Relaxed structures: Fd-3m SrPd2(110) on P63/mcm Zr5Ge3(10-10)

1 cell of SrPd2(110) on 1 of Zr5Ge3(10-10), with [1-10] along [0001]; the film is strained by +2.9% and +1.0% in the plane and −1.7% along its normal. The learned potential PET-MAD placed the film on the substrate, for up to three pairs of terminations. DFT then relaxed up to 6 Å on each side of the interface, with the rest of the substrate held and the rest of the film rigid, and the same atoms of each slab alone.

The interface (12 Ge, 20 Pd, 10 Sr and 20 Zr atoms), relaxed in r2SCAN+rVV10:
62
Lattice="5.5944 0 0 0 8.0616 0 0 0 40.32" pbc="T T F"
Zr 1.394 2.218 7.332
Ge 4.195 3.056 7.3
Ge 1.401 5.006 7.299
Zr 4.193 5.842 7.334
Zr 4.196 0.999 9.022
Zr 1.398 7.061 9.023
Zr 0 4.031 9.626
Zr 2.797 4.029 9.627
Ge 1.399 1.563 9.961
Ge 4.197 6.497 9.961
Ge 4.197 2.457 11.538
Ge 1.401 5.602 11.54
Zr 0 0 11.921
Zr 2.797 0 11.921
Zr 1.399 3.007 12.475
Zr 4.196 5.054 12.475
Ge 1.399 0.904 14.248
Zr 4.196 1.984 14.248
Zr 1.399 6.078 14.248
Ge 4.196 7.157 14.248
Zr 1.401 3.05 15.978
Zr 4.197 5.011 15.978
Zr 0 0 16.563
Zr 2.797 0 16.563
Ge 4.196 2.453 16.989
Ge 1.398 5.609 16.989
Ge 1.399 1.576 18.346
Ge 4.196 6.485 18.347
Zr 0 4.031 18.935
Zr 2.797 4.03 18.935
Zr 4.197 0.935 19.508
Zr 1.4 7.126 19.508
Pd 1.4 2.074 20.729
Pd 4.195 5.986 20.729
Pd 0 8.06 21.899
Pd 2.797 8.061 21.9
Sr 4.195 3.005 22.203
Sr 1.398 5.055 22.203
Pd 1.4 1.988 23.439
Pd 4.197 6.07 23.439
Sr 4.2 0.958 24.825
Pd 0.002 4.029 24.826
Pd 2.799 4.028 24.826
Sr 1.403 7.099 24.826
Pd 1.401 2.012 26.168
Pd 4.198 6.044 26.167
Pd 2.8 0 27.53
Sr 4.2 3.036 27.528
Sr 1.402 5.022 27.528
Pd 0.005 8.055 27.527
Pd 1.404 2.052 28.895
Pd 4.202 6.006 28.896
Sr 4.202 0.997 30.124
Sr 1.405 7.063 30.127
Pd 0.006 4.032 30.303
Pd 2.803 4.031 30.301
Pd 1.407 2.129 31.69
Pd 4.204 5.93 31.695
Pd 0.007 0 32.632
Pd 2.804 0 32.635
Sr 4.204 2.718 33.033
Sr 1.406 5.358 33.048

The strained slab of Fd-3m SrPd2(110) alone (20 Pd and 10 Sr atoms), relaxed in r2SCAN+rVV10:
30
Lattice="5.5944 0 0 0 8.0616 0 0 0 25.6" pbc="T T F"
Pd 1.404 1.954 6.715
Pd 4.201 6.089 6.716
Sr 4.201 2.842 7.579
Sr 1.404 5.197 7.589
Pd 0.005 8.053 8.064
Pd 2.802 8.053 8.065
Pd 1.403 2.07 9.317
Pd 4.2 5.976 9.318
Sr 4.2 1.03 10.604
Pd 0.004 4.023 10.619
Pd 2.802 4.022 10.619
Sr 1.403 7.018 10.605
Pd 1.402 2.007 11.989
Pd 4.2 6.038 11.989
Sr 4.202 3.03 13.349
Sr 1.404 5.016 13.349
Pd 0.007 8.049 13.348
Pd 2.801 8.056 13.351
Pd 1.405 2.046 14.716
Pd 4.203 6.001 14.717
Sr 4.203 0.991 15.946
Sr 1.407 7.057 15.948
Pd 0.007 4.026 16.124
Pd 2.804 4.026 16.122
Pd 1.408 2.124 17.511
Pd 4.205 5.925 17.516
Pd 0.008 8.056 18.453
Pd 2.805 8.056 18.456
Sr 4.206 2.712 18.854
Sr 1.407 5.353 18.869

The interface (12 Ge, 20 Pd, 10 Sr and 20 Zr atoms), relaxed in r2SCAN+rVV10:
62
Lattice="5.5944 0 0 0 8.0616 0 0 0 40.32" pbc="T T F"
Ge 4.195 2.456 7.144
Ge 1.397 5.614 7.143
Zr 0 0.009 7.493
Zr 2.799 0.002 7.493
Zr 1.401 3.02 8.009
Zr 4.196 5.054 7.997
Ge 1.399 0.918 9.808
Ge 4.197 7.144 9.806
Zr 4.194 2.017 9.853
Zr 1.397 6.045 9.852
Zr 1.397 3.014 11.591
Zr 4.194 5.05 11.589
Zr 0 0 12.154
Zr 2.797 0 12.154
Ge 4.196 2.468 12.534
Ge 1.399 5.594 12.534
Ge 1.399 1.563 14.101
Ge 4.196 6.498 14.101
Zr 0 4.031 14.481
Zr 2.797 4.031 14.481
Zr 4.192 1.019 15.054
Zr 1.395 7.042 15.055
Zr 1.406 2.082 16.756
Zr 4.204 5.978 16.758
Ge 4.19 3.134 16.855
Ge 1.395 4.925 16.856
Zr 4.245 0.995 18.553
Zr 1.449 7.061 18.557
Ge 1.536 1.562 19.358
Zr 5.523 3.884 19.352
Zr 2.726 4.171 19.356
Ge 4.337 6.495 19.361
Pd 3.462 2.099 20.949
Pd 0.667 5.946 20.953
Sr 0.541 1.086 22.188
Pd 2.053 4.042 22.249
Pd 4.85 3.998 22.247
Sr 3.339 6.952 22.195
Pd 3.369 1.984 23.636
Pd 0.572 6.052 23.638
Sr 0.593 3.019 24.983
Sr 3.39 5.016 24.985
Pd 1.976 8.049 24.966
Pd 4.774 8.049 24.966
Pd 3.382 2.003 26.338
Pd 0.584 6.033 26.339
Sr 0.586 0.981 27.699
Pd 1.983 4.021 27.701
Pd 4.783 4.014 27.698
Sr 3.384 7.057 27.699
Pd 3.385 1.966 29.067
Pd 0.588 6.073 29.066
Sr 0.589 3.022 30.298
Sr 3.385 5.018 30.295
Pd 1.986 8.052 30.472
Pd 4.784 8.053 30.474
Pd 3.388 1.889 31.866
Pd 0.59 6.15 31.861
Pd 1.988 4.021 32.806
Pd 4.785 4.021 32.803
Sr 0.59 1.318 33.219
Sr 3.388 6.739 33.204

The interface (12 Ge, 20 Pd, 10 Sr and 20 Zr atoms), relaxed in r2SCAN+rVV10:
62
Lattice="5.5944 0 0 0 8.0616 0 0 0 40.32" pbc="T T F"
Zr 4.196 1.087 7.329
Zr 1.399 6.982 7.328
Zr 2.801 4.033 7.726
Zr 5.593 4.032 7.725
Ge 1.402 1.574 7.984
Ge 4.201 6.493 7.989
Ge 4.196 2.502 9.713
Ge 1.4 5.562 9.714
Zr 0 0.003 10.012
Zr 2.797 0.001 10.013
Zr 1.398 2.999 10.62
Zr 4.195 5.065 10.621
Ge 1.399 0.904 12.375
Zr 4.196 1.984 12.375
Zr 1.399 6.078 12.375
Ge 4.196 7.157 12.375
Zr 1.399 3.007 14.148
Zr 4.196 5.054 14.148
Zr 0.004 0.014 14.679
Zr 2.793 0.013 14.695
Ge 4.201 2.474 15.097
Ge 1.389 5.596 15.102
Ge 4.209 6.491 16.579
Ge 1.384 1.587 16.654
Zr 2.794 4.024 17.05
Zr 5.58 4.018 17.118
Zr 4.206 0.997 17.608
Zr 1.404 7.094 17.574
Zr 4.217 6.031 19.204
Ge 1.51 5.086 19.295
Zr 1.317 2.018 19.405
Ge 4.041 2.996 19.419
Pd 3.235 0.214 20.31
Pd 0.086 4.083 20.94
Sr 0.508 7.276 21.74
Pd 4.484 1.94 21.988
Pd 1.732 1.983 22.072
Sr 3.026 4.881 22.193
Pd 3.176 7.938 23.342
Pd 0.313 3.92 23.534
Sr 0.321 0.861 24.739
Sr 3.146 2.848 24.825
Pd 1.714 5.976 24.775
Pd 4.525 5.965 24.78
Pd 3.124 7.961 26.15
Pd 0.326 3.93 26.15
Pd 1.725 1.917 27.512
Pd 4.525 1.911 27.509
Sr 3.125 4.954 27.51
Sr 0.328 6.939 27.51
Pd 0.329 3.97 28.877
Pd 3.127 7.924 28.879
Sr 0.331 0.919 30.109
Sr 3.127 2.914 30.107
Pd 1.728 5.949 30.284
Pd 4.526 5.949 30.286
Pd 0.332 4.047 31.672
Pd 3.129 7.848 31.677
Pd 1.729 1.917 32.617
Pd 4.526 1.917 32.614
Sr 3.13 4.636 33.016
Sr 0.331 7.276 33.031
